Relaxed point defects in AuO4Sc2Li2Cl (R-3m)

Each is one defect in a periodic cell, named by the atoms that it adds and removes. Nearby atoms may have rearranged, and its site needn't be the most stable one. Unless it was free, the lattice is the bulk crystal's, which may come from another functional.

One O vacancy (Au9Cl9Li18O35Sc18, charge +2), relaxed in r2SCAN:
89
Lattice="-4.8143 -8.3387 0 4.8143 -8.3387 0 1.6048 -4.6326 14.0552" pbc="T T T"
Au -1.603 -8.307 0.038
Au -3.188 -5.573 0.036
Au -0.039 -5.579 0.036
O 0.005 -16.675 2.031
O -1.598 -13.899 2.023
O -3.206 -11.112 2.022
O 0.006 -11.115 2.033
O 3.21 -11.116 2.034
O 1.607 -8.34 2.033
O 1.606 -13.897 2.063
O -1.603 -8.337 2.064
O -0.002 -5.56 2.059
Sc -1.604 -12.045 3.049
Sc 3.216 -9.262 3.043
Sc 1.613 -6.488 3.05
Sc -0.001 -14.83 3.056
Sc 1.61 -12.041 3.059
Sc -3.213 -9.265 3.055
Sc 0.007 -9.263 3.06
Sc -1.605 -6.486 3.088
Sc 0.003 -3.698 3.05
O 1.611 -4.629 4.139
O 1.592 -15.759 4.175
O -0.007 -12.975 4.167
O 3.212 -12.962 4.154
O -1.612 -10.195 4.168
O 1.614 -10.187 4.165
O 4.816 -10.184 4.159
O 0.009 -7.414 4.154
O 3.217 -7.415 4.157
Li 0.008 -5.553 5.395
Li 0.004 -16.679 5.487
Li -1.572 -13.882 5.462
Li 1.56 -13.887 5.477
Li -3.182 -11.098 5.462
Li -0.01 -11.123 5.484
Li 3.186 -11.096 5.46
Li -1.621 -8.383 5.477
Li 1.612 -8.368 5.459
Cl -1.583 -6.473 6.947
Cl 1.58 -6.47 6.948
Cl -0.002 -3.732 6.949
Cl 1.608 -12.049 7.045
Cl -0.004 -9.256 7.047
Cl -1.617 -12.048 7.056
Cl 3.231 -9.251 7.138
Cl 1.568 -17.587 7.176
Cl -0.005 -14.856 7.155
Li 1.818 -15.616 8.464
Li -0.002 -12.98 8.52
Li 3.254 -13.001 8.464
Li 4.8 -10.445 8.464
Li -1.612 -10.185 8.523
Li 1.61 -10.186 8.514
Li 0.002 -7.353 8.462
Li 2.988 -7.293 8.459
Li 1.55 -4.66 8.463
O -1.564 -13.935 9.94
O 1.566 -13.936 9.935
O -3.219 -11.073 9.945
O -0.001 -11.119 9.859
O 3.22 -11.07 9.935
O -1.654 -8.357 9.943
O 1.654 -8.356 9.934
O 0 -5.563 9.9
Sc -1.614 -12.055 10.914
Sc 1.609 -12.052 10.911
Sc 0 -9.258 10.913
Sc 3.211 -14.825 11.027
Sc 4.813 -12.051 11.025
Sc 1.602 -6.487 11.024
Sc 1.773 -17.703 11.218
Sc -0.001 -14.628 11.216
Sc 3.036 -9.366 11.213
O 1.539 -15.786 11.959
O 3.189 -12.962 11.991
O 0.001 -12.858 12.042
O -1.506 -10.25 12.038
O 1.505 -10.252 12.038
O 4.81 -10.121 11.953
O 3.276 -7.454 11.953
O 0.001 -7.434 11.992
O 1.62 -4.627 11.992
Au 0.001 -18.5 14.036
Au -1.572 -15.763 14.035
Au 1.578 -15.763 14.044
Au -3.204 -12.972 14.048
Au 3.209 -12.972 14.048
Au 0.002 -7.415 14.05

One O vacancy (Au9Cl9Li18O35Sc18, charge +1, atomic moments summing to 0.4 μB), relaxed in r2SCAN:
89
Lattice="-4.8143 -8.3387 0 4.8143 -8.3387 0 1.6048 -4.6326 14.0552" pbc="T T T"
Au -1.603 -8.324 0.02
Au -3.196 -5.565 0.022
Au -0.018 -5.57 0.02
O 0.005 -16.675 2.038
O -1.599 -13.895 2.038
O -3.205 -11.114 2.038
O 0.004 -11.115 2.046
O 3.211 -11.116 2.041
O 1.607 -8.339 2.04
O 1.608 -13.896 2.059
O -1.602 -8.336 2.057
O 0 -5.558 2.055
Sc 3.215 -9.262 3.048
Sc 0.001 -14.826 3.056
Sc -1.602 -12.044 3.057
Sc 1.61 -12.041 3.06
Sc -3.21 -9.264 3.055
Sc 0.006 -9.263 3.061
Sc -1.603 -6.485 3.075
Sc 1.612 -6.486 3.053
Sc 0.004 -3.7 3.054
O 1.608 -4.631 4.148
O 1.598 -15.755 4.166
O -0.002 -12.975 4.166
O 3.213 -12.965 4.154
O -1.609 -10.191 4.167
O 1.613 -10.187 4.162
O 4.816 -10.185 4.156
O 0.007 -7.411 4.154
O 3.215 -7.414 4.155
Li 0.005 -5.555 5.435
Li 0.004 -16.677 5.489
Li -1.581 -13.888 5.479
Li 1.571 -13.891 5.487
Li -3.192 -11.099 5.48
Li -0.007 -11.121 5.494
Li 3.192 -11.101 5.475
Li -1.62 -8.372 5.489
Li 1.61 -8.36 5.475
Cl -1.613 -12.047 7.042
Cl 1.605 -12.047 7.036
Cl -0.003 -9.261 7.037
Cl -1.59 -6.476 6.979
Cl 1.586 -6.476 6.984
Cl -0.003 -3.725 6.982
Cl 1.584 -17.595 7.101
Cl -0.005 -14.842 7.089
Cl 3.22 -9.257 7.075
Li 1.748 -15.657 8.503
Li -0.002 -12.982 8.536
Li 3.232 -12.988 8.513
Li 4.796 -10.361 8.498
Li -1.614 -10.186 8.539
Li 1.615 -10.184 8.532
Li -0.004 -7.38 8.51
Li 3.061 -7.337 8.495
Li 1.571 -4.649 8.508
O -1.591 -13.909 9.917
O 1.595 -13.916 9.908
O -3.212 -11.104 9.918
O -0.002 -11.121 9.882
O 3.217 -11.104 9.907
O -1.624 -8.344 9.913
O 1.622 -8.345 9.911
O 0 -5.562 9.894
Sc 3.209 -14.826 11.011
Sc 4.811 -12.051 11.008
Sc -1.614 -12.05 10.956
Sc 1.606 -12.049 10.952
Sc -0.004 -9.263 10.953
Sc 1.598 -6.487 11.007
Sc 1.695 -17.662 11.11
Sc -0.004 -14.72 11.109
Sc 3.113 -9.322 11.111
O 1.571 -15.771 11.982
O 3.2 -12.969 11.998
O 0.006 -12.922 12.023
O -1.559 -10.216 12.027
O 1.557 -10.224 12.022
O 4.811 -10.159 11.979
O -0.001 -7.424 11.999
O 3.24 -7.434 11.978
O 1.609 -4.633 11.999
Au 0.001 -18.515 14.047
Au -1.588 -15.758 14.046
Au -3.206 -12.972 14.05
Au 1.592 -15.756 14.052
Au 3.209 -12.972 14.05
Au 0.001 -7.416 14.051

One Cl vacancy (Au9Cl8Li18O36Sc18, charge -1), loosely relaxed in r2SCAN:
89
Lattice="-4.8143 -8.3387 0 4.8143 -8.3387 0 1.6048 -4.6326 14.0552" pbc="T T T"
Au 3.274 -10.942 0.023
Au 0.089 -5.589 0.021
O -3.19 -11.115 2.049
O 0.02 -11.107 2.047
O 0.011 -16.652 2.068
O -1.565 -13.899 2.056
O 3.279 -11.052 2.123
O -1.577 -8.314 2.054
O 1.637 -8.338 2.059
O 0.046 -5.545 2.118
O 1.582 -13.944 2.269
Sc 1.642 -12.065 2.978
Sc 0.021 -9.251 3.041
Sc -3.185 -9.244 3.021
Sc 1.626 -6.479 3.035
Sc 0.028 -14.818 3.11
Sc -1.574 -12.04 3.055
Sc 3.236 -9.248 3.105
Sc -1.604 -6.467 3.076
Sc 0.025 -3.699 3.082
O 1.638 -15.819 4.233
O -0.029 -12.918 4.223
O 3.249 -12.937 4.199
O -1.586 -10.192 4.17
O 1.604 -10.193 4.176
O 4.882 -10.164 4.199
O 0.035 -7.417 4.189
O 3.192 -7.393 4.207
O 1.667 -4.612 4.198
Li 0.149 -11.075 5.314
Li -1.637 -14.018 5.364
Li -3.299 -11.023 5.353
Li 0.093 -16.741 5.518
Li 1.624 -13.866 5.486
Li 3.152 -11.157 5.477
Li -1.638 -8.348 5.456
Li 1.599 -8.296 5.477
Li -0.001 -5.614 5.471
Cl 0.046 -3.723 6.933
Cl -0.037 -14.768 6.985
Cl 1.495 -12.046 7.037
Cl -0.025 -9.333 6.987
Cl 3.206 -9.276 7.019
Cl -1.61 -6.501 7.032
Cl -3.133 -9.397 7.095
Cl 1.646 -6.405 7.052
Li 1.577 -15.747 8.567
Li 3.203 -12.952 8.575
Li 4.768 -10.317 8.561
Li 3.25 -7.412 8.585
Li 0.107 -13.084 8.696
Li 1.508 -10.177 8.66
Li -0.027 -7.504 8.654
Li 1.338 -4.66 8.669
Li -1.424 -9.995 8.751
O -0.067 -16.663 9.834
O -1.613 -13.956 9.829
O -3.354 -11.233 9.767
O -0.01 -11.172 9.833
O 3.183 -11.159 9.842
O -0.04 -5.554 9.84
O 1.553 -13.921 9.855
O 1.549 -8.367 9.907
O -1.614 -8.318 9.863
Sc 1.549 -17.644 10.901
Sc -1.662 -12.077 10.895
Sc 3.161 -9.286 10.934
Sc 1.575 -6.515 10.95
Sc -0.037 -14.854 11.026
Sc 3.17 -14.846 10.956
Sc 1.558 -12.059 10.974
Sc 4.774 -12.066 11.028
Sc -0.092 -9.292 11.337
O -1.789 -10.302 11.711
O 1.573 -15.801 11.96
O -0.056 -12.982 11.972
O 3.153 -13 11.99
O 1.659 -10.256 11.974
O 4.775 -10.197 11.97
O 3.169 -7.44 11.994
O -0.024 -7.296 11.975
O 1.582 -4.662 11.982
Au 0.022 -18.54 14.038
Au 1.647 -15.862 14.028
Au -3.204 -12.96 14.048
Au 3.191 -12.982 14.047
Au -0.065 -12.9 14.037
Au -0.993 -9.726 14.028
Au 3.209 -7.422 14.049

One Li vacancy (Au9Cl9Li17O36Sc18, charge -1), loosely relaxed in r2SCAN:
89
Lattice="-4.8143 -8.3387 0 4.8143 -8.3387 0 1.6048 -4.6326 14.0552" pbc="T T T"
Au -1.597 -13.892 0.003
Au 1.587 -13.89 0.003
Au -3.204 -11.109 0.005
Au -0.005 -11.119 0.015
Au 3.195 -11.108 0.005
Au -1.609 -8.35 0.002
Au 1.605 -8.35 0.006
Au 4.807 -8.338 0.04
O -1.576 -13.884 2.045
O 1.575 -13.882 2.042
O -3.185 -11.089 2.047
O 3.188 -11.091 2.044
O -1.61 -8.365 2.039
O 1.615 -8.361 2.045
O 0 -5.556 1.973
O 0.001 -16.674 2.092
O 0.002 -11.114 2.067
Sc -1.596 -6.478 3.004
Sc 1.595 -6.475 3.009
Sc 0 -3.713 3.002
Sc 0.003 -14.839 3.127
Sc -1.611 -12.044 3.075
Sc 1.616 -12.044 3.074
Sc 0.002 -9.25 3.07
Sc 3.227 -9.252 3.134
Sc -3.222 -9.246 3.137
O 1.682 -15.695 4.122
O 3.222 -12.977 4.127
O 4.815 -10.282 4.121
O -0.005 -7.393 4.128
O 3.126 -7.357 4.125
O 1.588 -4.633 4.124
O 0.001 -12.973 4.179
O -1.605 -10.184 4.183
O 1.61 -10.185 4.186
Li -0.006 -5.558 5.428
Li -1.575 -13.997 5.512
Li 1.584 -13.985 5.507
Li -3.272 -11.072 5.514
Li -0.002 -11.119 5.496
Li 3.264 -11.064 5.508
Li -1.657 -8.327 5.508
Li 1.692 -8.317 5.513
Cl -1.613 -12.051 7.007
Cl 1.61 -12.054 7.005
Cl 0.002 -9.263 7.015
Cl -1.594 -6.481 7.036
Cl 1.59 -6.479 7.037
Cl -0.001 -3.723 7.04
Cl 1.602 -17.605 7.061
Cl 0.001 -14.835 7.075
Cl 3.215 -9.266 7.068
Li 1.587 -15.771 8.513
Li -0.005 -12.993 8.515
Li -1.625 -10.19 8.514
Li 1.625 -10.19 8.51
Li 4.82 -10.172 8.512
Li 3.219 -7.427 8.517
Li 3.2 -12.968 8.558
Li 0 -7.421 8.556
Li 1.614 -4.628 8.562
O 0.002 -16.678 9.906
O -1.616 -13.892 9.911
O 1.606 -13.897 9.906
O -3.212 -11.13 9.91
O -0.009 -11.125 9.9
O 3.208 -11.129 9.904
O -1.605 -8.336 9.905
O 1.595 -8.331 9.902
O -0.002 -5.56 9.912
Sc 1.599 -17.607 10.995
Sc -0.007 -14.828 10.993
Sc 3.201 -14.828 11.005
Sc -1.612 -12.047 11.008
Sc 1.598 -12.05 10.991
Sc 4.811 -12.045 11.009
Sc -0.01 -9.27 10.986
Sc 3.209 -9.264 10.982
Sc 1.604 -6.486 11.012
O 1.597 -15.755 12.012
O -0.003 -12.977 12.006
O 3.203 -12.973 12.01
O -1.61 -10.191 12.008
O 1.602 -10.191 11.975
O 4.807 -10.19 12.007
O -0.005 -7.418 12.007
O 3.207 -7.419 12.009
O 1.597 -4.635 12.033
Au 1.605 -10.188 14.01

One Sc vacancy (Au9Cl9Li18O36Sc17, charge -3), loosely relaxed in r2SCAN:
89
Lattice="-4.8143 -8.3387 0 4.8143 -8.3387 0 1.6048 -4.6326 14.0552" pbc="T T T"
Au -0.001 -16.677 0.047
Au 0.033 -11.103 0.006
Au 3.204 -11.122 0.043
Au -1.607 -8.335 0.006
Au 1.599 -8.338 0.044
Au -3.206 -5.564 0.005
Au -0.002 -5.56 0.005
Au 3.209 -5.592 0.008
Au 1.575 -2.771 0.007
O -1.597 -14.077 1.988
O 1.624 -13.905 2.03
O -3.372 -11.021 1.985
O 0.167 -11.026 1.986
O -1.6 -8.322 2.029
O -0.005 -5.562 2.027
O 0.014 -16.668 2.082
O 3.214 -11.123 2.078
O 1.603 -8.332 2.079
Sc 3.218 -9.262 3.044
Sc -0.024 -14.742 3.076
Sc 1.532 -12.057 3.075
Sc -3.151 -9.329 3.075
Sc -0.046 -9.328 3.074
Sc -1.596 -6.484 3.11
Sc 1.641 -6.405 3.075
Sc 0.084 -3.716 3.075
O 1.623 -15.742 4.186
O 3.215 -12.983 4.187
O 1.608 -10.19 4.205
O 4.816 -10.189 4.209
O -0.005 -7.405 4.186
O 3.213 -7.407 4.21
O 0.196 -13.078 4.293
O -1.599 -9.978 4.289
O 1.422 -4.736 4.29
Li -1.597 -13.745 5.283
Li -3.048 -11.214 5.266
Li -0.145 -11.213 5.273
Li 0.022 -16.669 5.41
Li 1.599 -13.89 5.398
Li 3.216 -11.135 5.409
Li -1.602 -8.357 5.4
Li 1.588 -8.329 5.41
Li 0.021 -5.547 5.403
Cl -1.606 -12.048 7.037
Cl 3.209 -9.265 7.047
Cl 1.602 -17.607 7.08
Cl -0.003 -14.826 7.081
Cl 3.211 -14.824 7.062
Cl 1.607 -12.041 7.08
Cl 4.813 -12.043 7.084
Cl 0.003 -9.267 7.081
Cl 1.606 -6.489 7.084
Li 1.606 -15.754 8.524
Li 0.009 -12.969 8.525
Li 3.21 -12.966 8.536
Li -1.6 -10.189 8.524
Li 1.605 -10.193 8.525
Li 4.812 -10.193 8.529
Li 0.005 -7.417 8.535
Li 3.208 -7.415 8.53
Li 1.597 -4.637 8.541
O -0.007 -16.681 9.899
O -1.616 -13.894 9.914
O 1.605 -13.897 9.916
O -3.213 -11.129 9.914
O -0.008 -11.122 9.911
O 3.206 -11.123 9.916
O -1.606 -8.336 9.915
O 1.597 -8.338 9.916
O -0.003 -5.56 9.931
Sc 1.596 -17.605 10.999
Sc -0.007 -14.83 10.998
Sc 3.203 -14.826 11.021
Sc -1.614 -12.048 11.01
Sc 1.601 -12.049 11.005
Sc 4.808 -12.046 11.023
Sc -0.008 -9.264 11.004
Sc 3.208 -9.265 11.004
Sc 1.6 -6.488 11.023
O 1.587 -15.76 11.992
O -0.006 -12.977 11.998
O 3.2 -12.971 12.021
O -1.613 -10.192 11.998
O 1.598 -10.194 11.997
O 4.81 -10.181 11.995
O -0.006 -7.418 12.019
O 3.216 -7.42 11.995
O 1.601 -4.633 12.023

One Au vacancy (Au8Cl9Li18O36Sc18, charge -1), loosely relaxed in r2SCAN:
89
Lattice="-4.8143 -8.3387 0 4.8143 -8.3387 0 1.6048 -4.6326 14.0552" pbc="T T T"
Au -0.001 -11.122 0.001
Au 3.208 -11.109 0
Au 1.613 -8.341 0.001
O -1.605 -13.892 2.035
O 1.613 -13.892 2.042
O -3.206 -11.122 2.035
O 0.004 -11.119 2.049
O 3.21 -11.123 2.046
O -1.594 -8.334 2.038
O 1.601 -8.337 2.046
O 0.003 -5.558 2.044
O 0.004 -16.677 2.107
Sc 0.001 -14.866 3
Sc -3.241 -9.244 2.998
Sc 3.251 -9.243 3.006
Sc -1.601 -12.042 3.063
Sc 1.603 -12.042 3.07
Sc 0 -9.271 3.068
Sc -1.604 -6.486 3.052
Sc 1.611 -6.482 3.053
Sc 0.005 -3.704 3.052
O 1.628 -15.738 4.162
O -0.001 -12.964 4.157
O 3.216 -12.973 4.156
O -1.598 -10.197 4.158
O 1.6 -10.194 4.159
O 4.819 -10.218 4.163
O 0.004 -7.409 4.154
O 3.188 -7.398 4.164
O 1.606 -4.632 4.156
Li 0.002 -16.677 5.482
Li -1.59 -13.914 5.465
Li 1.594 -13.915 5.47
Li -3.218 -11.099 5.466
Li 0.004 -11.118 5.482
Li 3.217 -11.1 5.472
Li -1.625 -8.341 5.468
Li 1.622 -8.345 5.473
Li -0.003 -5.561 5.487
Cl 1.603 -17.604 7.026
Cl -0.001 -14.826 7.027
Cl 1.607 -12.051 7.025
Cl -1.608 -12.048 7.019
Cl -0.004 -9.263 7.026
Cl 3.213 -9.264 7.031
Cl -1.606 -6.486 7.025
Cl 1.605 -6.486 7.024
Cl -0.001 -3.707 7.024
Li 1.606 -15.751 8.564
Li -0.02 -12.968 8.579
Li 3.228 -12.971 8.583
Li -1.613 -10.211 8.577
Li 1.605 -10.196 8.567
Li 4.82 -10.213 8.587
Li 0.01 -7.397 8.579
Li 3.195 -7.398 8.586
Li 1.6 -4.634 8.567
O -0.003 -16.679 9.897
O -1.587 -13.913 9.888
O 1.601 -13.903 9.896
O -3.215 -11.095 9.888
O 0.004 -11.116 9.889
O 3.199 -11.115 9.895
O -1.612 -8.339 9.892
O 1.602 -8.348 9.891
O -0.026 -5.573 9.889
Sc 1.603 -17.607 10.999
Sc -0.007 -14.826 10.999
Sc 3.206 -14.828 10.999
Sc -1.642 -12.067 11.045
Sc 1.598 -12.042 10.984
Sc 0 -9.27 10.98
Sc 3.199 -9.267 10.987
Sc 1.6 -6.45 11.05
Sc 4.844 -12.069 11.052
O 1.602 -4.635 11.938
O 1.599 -15.754 12.008
O 0.001 -12.975 12.009
O 3.196 -12.977 12.012
O -1.606 -10.189 12.006
O 1.598 -10.194 12.003
O 4.808 -10.188 12.011
O -0.011 -7.42 12.009
O 3.209 -7.417 12.014
Au -0.009 -12.97 14.05
Au -1.606 -10.204 14.05
Au 1.604 -10.191 14.051
Au 4.825 -10.208 14.051
Au 3.2 -7.399 14.052

One interstitial O atom (Au9Cl9Li18O37Sc18, charge -2), loosely relaxed in r2SCAN:
91
Lattice="-4.8143 -8.3387 0 4.8143 -8.3387 0 1.6048 -4.6326 14.0552" pbc="T T T"
Au -3.218 -11.077 0.019
Au 0.021 -11.08 0.002
Au -4.797 -8.358 0.014
Au 1.578 -8.367 0
Au -3.17 -5.552 0
Au -0.042 -5.555 0.002
O -1.597 -13.88 1.887
O 0.045 -16.72 2.038
O 1.685 -13.883 2.031
O 3.221 -11.103 2.029
O -3.231 -11.042 2.042
O 0.042 -11.043 2.033
O 1.576 -8.385 2.027
O -1.601 -8.323 1.969
O -0.065 -5.546 2.029
Sc 0.004 -14.803 2.881
Sc -1.592 -12.038 2.885
Sc 1.62 -6.468 2.872
Sc 3.218 -9.251 3.049
Sc 0.011 -3.692 3.049
Sc 1.616 -12.03 3.051
Sc -3.11 -9.197 3.305
Sc -0.083 -9.193 3.288
Sc -1.592 -6.576 3.294
O -0.002 -12.963 4.09
O 3.214 -7.386 4.09
O 1.622 -4.626 4.09
O 1.214 -15.516 4.217
O 3.221 -12.932 4.186
O -1.602 -10.632 4.222
O 1.632 -10.188 4.188
O 4.798 -10.191 4.192
O 0.406 -7.169 4.211
O -1.595 -8.32 4.33
Li -1.612 -13.89 5.251
Li -0.092 -16.461 5.37
Li 1.38 -13.923 5.382
Li -3.074 -11.296 5.371
Li -0.129 -11.289 5.376
Li 3.22 -11.109 5.417
Li 1.705 -8.124 5.362
Li 0.231 -5.575 5.371
Li -1.606 -8.361 6.062
Cl 1.595 -12.053 7.005
Cl 3.209 -9.249 7.004
Cl 0.011 -3.715 7.011
Cl 1.55 -17.635 7.138
Cl -0.028 -14.808 7.095
Cl 3.209 -14.768 7.107
Cl -1.604 -12.073 7.083
Cl 0.056 -9.299 7.132
Cl 1.626 -6.473 7.088
Li 1.592 -15.725 8.543
Li 3.201 -12.929 8.533
Li -1.595 -10.224 8.548
Li 1.664 -10.236 8.535
Li 4.744 -10.231 8.524
Li 0.023 -12.951 8.558
Li 0.011 -7.4 8.554
Li 3.206 -7.437 8.56
Li 1.594 -4.622 8.558
O -0.02 -16.664 9.894
O -1.616 -13.901 9.922
O 1.597 -13.895 9.9
O -3.207 -11.139 9.894
O -0.004 -11.129 9.901
O 3.195 -11.119 9.861
O -1.604 -8.335 9.894
O 1.609 -8.333 9.902
O 0.003 -5.561 9.9
Sc 1.603 -17.601 10.959
Sc -0.009 -14.827 11.003
Sc 3.201 -14.826 10.991
Sc -1.611 -12.05 11.009
Sc 4.809 -12.058 10.979
Sc 1.594 -12.049 11.003
Sc -0.006 -9.268 10.984
Sc 3.196 -9.255 10.989
Sc 1.603 -6.488 11.007
O 4.809 -10.196 11.925
O 1.602 -15.761 11.989
O -0.002 -12.973 11.985
O 3.206 -12.971 11.989
O -1.616 -10.184 11.987
O 1.6 -10.193 11.989
O -0.01 -7.418 11.989
O 3.204 -7.419 12.01
O 1.589 -4.631 12.003
Au 4.817 -10.185 13.946
Au 0 -12.967 14.045
Au 0.004 -7.407 14.049

One interstitial Cl atom (Au9Cl10Li18O36Sc18, charge -2, atomic moments summing to 0.8 μB), loosely relaxed in r2SCAN:
91
Lattice="-4.8143 -8.3387 0 4.8143 -8.3387 0 1.6048 -4.6326 14.0552" pbc="T T T"
Au -1.584 -13.919 0.009
Au 1.246 -13.282 0.026
Au -3.206 -11.082 0.011
Au 0.007 -11.113 0.008
Au -1.191 -8.947 0.023
Au 4.558 -8.454 0.035
Au 1.59 -8.3 0.001
Au -1.596 -2.822 0.005
O -0.052 -16.7 2.118
O -1.61 -13.904 2.078
O -3.22 -11.102 2.077
O -0.014 -11.13 2.063
O 3.186 -11.118 2.077
O 1.597 -8.346 2.077
O -0.027 -5.574 2.073
O 1.6 -13.927 2.389
O -1.649 -8.319 2.399
Sc -0.012 -14.839 3.137
Sc -1.629 -12.053 3.107
Sc 1.596 -12.071 3.121
Sc -3.237 -9.257 3.148
Sc -0.034 -9.252 3.095
Sc 3.179 -9.276 3.133
Sc 1.587 -6.493 3.073
Sc -0.02 -3.71 3.06
Sc -1.623 -6.489 3.198
O 3.267 -12.903 4.246
O 1.576 -10.196 4.203
O 4.778 -10.23 4.22
O 0.079 -7.394 4.247
O 3.158 -7.415 4.22
O 1.586 -4.635 4.184
O 1.489 -15.802 4.338
O -0.081 -12.949 4.253
O -1.626 -10.266 4.253
Li 0.026 -16.651 5.546
Li -1.618 -13.9 5.505
Li 3.262 -11.166 5.486
Li -3.222 -11.13 5.505
Li -0.042 -11.129 5.479
Li -1.662 -8.412 5.546
Li 1.576 -8.285 5.476
Li 0.051 -5.523 5.484
Li 1.498 -13.935 5.551
Cl -1.606 -6.487 6.947
Cl -1.619 -12.051 7.045
Cl 1.607 -12.05 7.006
Cl -0.002 -9.258 7.014
Cl 3.199 -9.269 7.008
Cl 1.592 -17.619 7.094
Cl -0.024 -14.825 7.104
Cl 4.815 -12.056 7.06
Cl 1.594 -6.48 7.05
Li 3.205 -13.04 8.55
Li -0.006 -12.908 8.548
Li 1.599 -10.194 8.546
Li 1.689 -15.699 8.575
Li -1.546 -10.221 8.55
Li 4.764 -10.215 8.591
Li -0.052 -7.377 8.56
Li 3.157 -7.431 8.6
Li 1.613 -4.636 8.611
O 0.078 -11.071 9.747
O -1.67 -13.936 9.841
O 1.694 -13.94 9.806
O -3.268 -11.155 9.84
O -1.593 -8.248 9.807
O -0.015 -16.686 9.864
O 3.244 -11.089 9.854
O 1.646 -8.322 9.859
O -0.006 -5.57 9.873
Sc 1.623 -17.614 10.929
Sc 0.002 -14.808 10.931
Sc 1.607 -12.037 10.905
Sc 0.011 -9.271 10.909
Sc 3.225 -14.82 10.985
Sc -1.602 -12.044 11.01
Sc 4.818 -12.041 10.973
Sc 3.222 -9.26 10.994
Sc 1.611 -6.486 10.986
O 0.035 -12.97 11.675
O -1.584 -10.162 11.687
O 1.608 -15.753 12.004
O 3.203 -12.955 11.983
O 1.615 -10.192 11.979
O 4.828 -10.19 11.993
O 0.01 -7.434 11.991
O 3.223 -7.402 11.999
O 1.567 -4.651 12.001
Cl -0.972 -11.701 13.997
Au 1.718 -10.151 14.053

One interstitial Li atom (Au9Cl9Li19O36Sc18, charge +1), loosely relaxed in r2SCAN:
91
Lattice="-4.8143 -8.3387 0 4.8143 -8.3387 0 1.6048 -4.6326 14.0552" pbc="T T T"
Au -0.004 -5.562 0.002
Li -3.216 -7.41 1.222
O 0.063 -16.643 2.027
O 1.613 -13.964 2.028
O -1.581 -13.904 2.049
O -0.002 -11.119 2.027
O 3.217 -11.115 2.02
O -1.662 -8.299 2.028
O 1.61 -8.332 2.023
O -3.203 -11.095 2.051
O -0.014 -5.568 2.056
Sc -1.605 -12.046 3.041
Sc 1.612 -12.045 3.023
Sc 0.001 -9.259 3.023
Sc 3.216 -9.262 3.028
Sc 1.612 -6.479 3.035
Sc 0.007 -3.703 3.033
Sc -0.03 -14.801 3.177
Sc -3.205 -9.301 3.179
Sc -1.57 -6.466 3.181
O 1.605 -10.19 4.1
O 1.603 -4.631 4.146
O 1.602 -15.748 4.188
O 0.012 -12.952 4.153
O 3.208 -12.95 4.152
O -1.582 -10.193 4.153
O 4.799 -10.193 4.153
O 0.018 -7.423 4.152
O 3.202 -7.423 4.152
Li -1.654 -13.872 5.55
Li -3.214 -11.173 5.549
Li 0.003 -11.115 5.489
Li 3.212 -11.125 5.484
Li 1.6 -8.333 5.485
Li 0.054 -5.525 5.549
Li -0.025 -16.69 5.559
Li 1.597 -13.855 5.559
Li -1.57 -8.366 5.557
Cl -0.008 -14.821 7.018
Cl -1.6 -12.041 7.025
Cl 1.605 -12.031 7.028
Cl 4.81 -12.039 7.04
Cl -3.21 -9.271 7.016
Cl 0.011 -9.27 7.029
Cl 3.201 -9.269 7.006
Cl -1.6 -6.482 6.99
Cl 1.608 -6.491 7.037
Li 1.617 -15.743 8.543
Li 3.204 -12.988 8.55
Li -0.018 -7.406 8.548
Li -0.002 -12.965 8.56
Li -1.602 -10.195 8.56
Li 1.627 -10.179 8.56
Li 4.791 -10.173 8.556
Li 3.212 -7.441 8.557
Li 1.613 -4.627 8.563
O -0.013 -16.684 9.888
O -1.607 -13.887 9.896
O 1.607 -13.899 9.874
O -3.203 -11.123 9.896
O -0.011 -11.124 9.895
O 3.206 -11.107 9.891
O -1.607 -8.331 9.871
O 1.611 -8.345 9.89
O -0.012 -5.564 9.876
Sc 1.6 -17.6 10.968
Sc -0.004 -14.829 10.968
Sc 3.201 -14.827 10.975
Sc -1.61 -12.044 11.003
Sc 1.603 -12.041 10.969
Sc 4.805 -12.044 10.967
Sc -0.001 -9.265 10.967
Sc 3.203 -9.266 11.016
Sc 1.6 -6.491 10.966
O 1.596 -15.754 11.995
O 0.017 -12.983 11.987
O 3.204 -12.971 11.991
O -1.606 -10.167 11.989
O 1.593 -10.196 12.012
O 4.82 -10.196 12.005
O -0.005 -7.413 11.99
O 3.206 -7.404 12.008
O 1.576 -4.648 11.986
Au 3.223 -18.34 14.014
Au 1.58 -15.758 14.033
Au 0.161 -13.057 14.015
Au 6.255 -13.073 14.014
Au 3.209 -12.954 14.029
Au 0.006 -7.414 14.028
Au 0.02 -18.535 14.051
Au -1.601 -15.737 14.053
